Relaxed surfaces of BaAl2N4Zn2 (P4/m)

Miller indices refer to the conventional cell with roughly a = 8.2 Å, c = 3.3 Å. A slab's termination, or an adsorbate's site, needn't be the most stable one. Unless it was free, the lattice is the bulk crystal's, which may come from another functional.

A (110) slab (16 Al, 8 Ba, 32 N and 16 Zn atoms), relaxed in r2SCAN:
72
Lattice="6.6436 0 0 0 11.6511 0 0 0 27.4511" pbc="T T F"
Ba 1.672 6.238 7.862
Ba 6.592 0.054 8.2
N 5.026 2.344 8.917
N 1.608 2.366 8.88
N 0.068 7.92 9.011
N 3.27 7.856 9.032
Al 3.324 3.11 9.143
Al 6.632 3.234 9.17
Zn 4.967 8.759 9.273
Zn 1.699 8.927 9.433
N 3.294 4.794 9.87
N 0.03 4.885 9.87
N 1.617 10.725 10.232
N 5.028 10.651 10.188
Al 3.363 6.663 10.449
Al 6.61 6.718 10.441
Zn 1.675 1.273 10.603
Zn 4.967 1.276 10.627
Zn 4.984 4.572 11.015
Zn 1.661 4.578 11.072
Al 3.337 10.762 11.074
Al 6.63 10.718 11.2
N 1.665 6.738 11.449
N 4.986 6.749 11.466
N 3.322 1.034 11.71
N 6.64 1.015 11.729
Zn 1.677 8.492 12.38
Zn 4.969 8.512 12.385
N 4.99 3.524 12.727
N 0.005 9.616 12.731
N 3.319 9.653 12.678
Al 3.325 2.585 12.842
N 1.654 3.514 12.753
Al 6.641 2.568 12.86
Ba 4.984 0.002 13.743
Ba 0.001 5.828 13.708
Ba 3.323 5.823 13.743
Ba 1.662 11.649 13.708
Al 0.003 9.066 14.61
Al 3.319 9.083 14.591
N 3.326 2.035 14.72
N 1.668 8.127 14.724
N 4.976 8.137 14.698
N 6.641 1.998 14.773
Zn 1.647 3.139 15.066
Zn 4.999 3.159 15.071
N 0 10.617 15.741
N 3.319 10.636 15.722
N 1.664 4.902 15.985
N 4.987 4.913 16.002
Al 3.309 0.933 16.251
Al 0.015 0.889 16.377
Zn 1.662 7.079 16.436
Zn 4.982 7.073 16.379
Zn 1.645 10.375 16.824
Zn 4.997 10.378 16.848
Al 3.288 4.933 17.01
Al 0.041 4.988 17.002
N 4.939 0.926 17.219
N 1.706 1 17.263
N 3.351 6.766 17.581
N 6.616 6.857 17.581
Zn 5.021 2.724 18.018
Zn 1.645 2.892 18.178
Al 3.31 8.417 18.281
Al 0.002 8.542 18.308
N 3.389 3.731 18.44
N 6.592 3.795 18.419
N 1.704 9.307 18.534
N 4.93 9.286 18.571
Ba 3.271 11.597 19.251
Ba 4.994 5.413 19.59

A (110) slab (8 Al, 4 Ba, 16 N and 8 Zn atoms), relaxed in r2SCAN:
36
Lattice="3.3218 0 0 0 11.6511 0 0 0 28.6592" pbc="T T F"
N 1.661 10.782 8.127
Zn 1.661 1.286 8.417
Al 0 10.97 8.741
N 0 1.271 9.346
Zn 1.661 9.154 9.551
N 0 9.645 10.33
Al 0 2.777 10.565
N 1.661 3.688 10.624
Ba 1.661 0.097 11.438
Ba 0 5.796 11.519
Al 0 9.039 12.231
N 1.661 8.108 12.405
N 0 1.993 12.451
Zn 1.661 3.151 12.749
N 0 10.623 13.334
N 1.661 4.905 13.738
Al 0 0.856 13.971
Zn 1.661 7.253 14.198
Zn 1.661 10.224 14.461
Al 0 4.969 14.688
N 1.661 0.921 14.922
N 0 6.854 15.326
Zn 1.661 2.675 15.91
N 0 3.832 16.209
N 1.661 9.368 16.255
Al 0 8.437 16.428
Ba 0 0.03 17.14
Ba 1.661 5.728 17.222
N 1.661 2.138 18.035
Al 0 3.049 18.095
N 0 7.832 18.329
Zn 1.661 8.322 19.109
N 0 4.555 19.313
Al 0 6.506 19.919
Zn 1.661 4.54 20.242
N 1.661 6.694 20.532

A (120) slab (24 Al, 12 Ba, 48 N and 24 Zn atoms), relaxed in r2SCAN:
108
Lattice="6.6436 0 0 0 18.4219 0 0 0 26.8532" pbc="T T F"
Ba 1.661 13.358 7.644
Zn 4.983 16.128 8.196
N 0.063 15.237 8.327
N 3.259 15.237 8.327
Zn 1.661 16.361 8.29
Zn 4.983 1.817 8.373
Zn 1.661 1.881 8.395
N 4.983 18.185 8.657
N 1.661 18.278 8.684
N 3.333 2.274 9.274
N 6.633 2.274 9.274
Al 3.334 0.016 9.442
Al 6.631 0.016 9.442
N 1.661 5.031 9.647
N 4.983 5.045 9.649
Ba 0 7.266 9.81
Ba 3.322 7.266 9.81
Al 3.327 4.102 9.869
Al 6.639 4.102 9.869
N 1.661 9.88 9.867
N 4.983 9.875 9.901
Al 3.329 10.784 9.888
Al 6.636 10.784 9.888
Al 3.355 14.53 10.033
Al 6.611 14.53 10.033
N 0.028 12.578 10.065
N 3.294 12.578 10.065
N 1.661 14.873 10.996
N 4.983 14.886 10.999
Zn 4.983 12.708 11.239
Zn 1.661 12.729 11.287
Zn 1.661 16.825 11.34
Zn 4.983 16.842 11.341
N 0.003 18.017 11.29
N 3.318 18.017 11.29
Ba 1.661 1.85 11.551
Ba 4.983 1.858 11.56
Zn 1.661 5.209 11.817
Zn 4.983 5.213 11.821
N 3.323 4.043 11.946
N 6.643 4.043 11.946
Zn 1.661 9.469 11.889
Zn 4.983 9.465 11.901
N 1.661 7.212 12.189
N 4.983 7.211 12.195
N 0.003 9.558 13.021
N 3.319 9.558 13.021
Al 0 7.56 13.108
Al 3.321 7.56 13.108
N 1.661 12.237 13.214
N 4.983 12.234 13.186
Al 0.002 18.092 13.247
Al 3.32 18.092 13.247
Ba 0 14.738 13.427
Ba 3.322 14.738 13.427
Al 3.324 11.383 13.606
Al 6.642 11.383 13.606
N 4.983 17.238 13.639
Al 0 3.493 13.745
Al 3.322 3.493 13.745
N 1.661 17.241 13.668
N 3.325 1.496 13.833
N 6.64 1.496 13.833
N 1.661 3.842 14.659
N 4.983 3.841 14.664
N 0.001 7.01 14.907
N 3.321 7.01 14.907
Zn 1.661 1.589 14.952
Zn 4.983 1.584 14.964
Zn 1.661 5.84 15.032
Zn 4.983 5.844 15.036
Ba 1.661 9.196 15.293
Ba 4.983 9.203 15.302
Zn 1.661 12.633 15.512
Zn 4.983 12.65 15.513
N 3.325 11.459 15.563
N 6.64 11.459 15.563
Zn 4.983 16.746 15.566
Zn 1.661 16.767 15.614
N 1.661 14.589 15.854
N 4.983 14.602 15.857
Al 0.033 14.945 16.82
Al 3.289 14.945 16.82
N 3.35 16.897 16.788
N 6.615 16.897 16.788
Al 0.007 0.269 16.965
Al 3.315 0.269 16.965
N 1.661 1.178 16.952
N 4.983 1.173 16.986
Ba 0 3.787 17.043
Ba 3.322 3.787 17.043
Al 0.005 6.951 16.984
Al 3.317 6.951 16.984
N 1.661 6.008 17.204
N 4.983 6.022 17.206
Al 0.012 11.037 17.411
Al 3.309 11.037 17.411
N 0.011 8.779 17.579
N 3.311 8.779 17.579
N 4.983 11.197 18.169
N 1.661 11.29 18.197
Zn 1.661 9.236 18.48
Zn 4.983 9.172 18.458
N 3.385 14.238 18.526
N 6.581 14.238 18.526
Zn 4.983 13.114 18.563
Zn 1.661 13.347 18.657
Ba 4.983 16.117 19.209

A (130) slab (16 Al, 8 Ba, 32 N and 16 Zn atoms), relaxed in r2SCAN with the first 36 atoms held:
72
Lattice="3.3218 0 0 0 26.0526 0 0 0 25.2042" pbc="T T F"
Zn 1.661 2.451 10.505
Al 0 11.111 10.61
Al 0 14.942 10.61
N 0 12.996 10.943
N 1.661 10.31 11.126
Zn 1.661 24.242 11.145
N 1.661 0.173 11.189
Ba 0 7.816 11.299
N 0 18.593 11.27
Ba 1.661 20.842 11.299
N 0 23.091 11.329
N 1.661 15.458 11.41
N 1.661 5.321 11.473
Zn 1.661 17.443 11.454
N 0 2.635 11.656
Al 0 0.689 11.989
Al 0 4.521 11.989
Zn 1.661 13.18 12.094
Zn 1.661 10.267 13.111
Al 0 18.927 13.216
Al 0 22.758 13.215
N 0 20.812 13.549
N 1.661 18.126 13.731
Zn 1.661 6.005 13.751
N 1.661 7.989 13.794
N 0 0.356 13.875
Ba 1.661 2.605 13.905
N 0 4.854 13.935
Ba 0 15.632 13.905
N 1.661 23.274 14.015
N 1.661 13.137 14.078
Zn 1.661 25.258 14.059
N 0 10.451 14.261
Al 0 8.505 14.594
Al 0 12.337 14.594
Zn 1.661 20.996 14.699
Al 0 6.981 8.09
Zn 1.661 20.398 8.13
Al 0 3.36 8.28
N 0 5.164 8.392
N 1.661 7.685 8.447
N 1.661 2.513 8.463
Ba 1.661 13.01 8.474
Zn 1.661 9.795 8.639
Zn 1.661 16.338 8.557
N 0 10.839 8.696
N 1.661 18.398 8.667
N 0 15.322 8.773
Ba 0 25.89 8.776
N 1.661 23.747 8.942
N 0 20.944 8.957
Al 0 22.834 9.309
Al 0 18.737 9.383
Zn 1.661 5.34 9.511
Zn 1.661 18.108 15.693
Al 0 4.711 15.822
Al 0 0.614 15.895
N 0 2.503 16.247
N 1.661 25.752 16.262
N 0 8.125 16.432
Ba 0 23.61 16.428
N 1.661 5.049 16.537
N 0 12.609 16.508
Zn 1.661 7.109 16.647
Zn 1.661 13.653 16.566
Ba 1.661 10.437 16.73
N 1.661 20.934 16.741
N 1.661 15.762 16.757
N 0 18.283 16.812
Al 0 20.087 16.924
Zn 1.661 3.049 17.074
Al 0 16.467 17.114
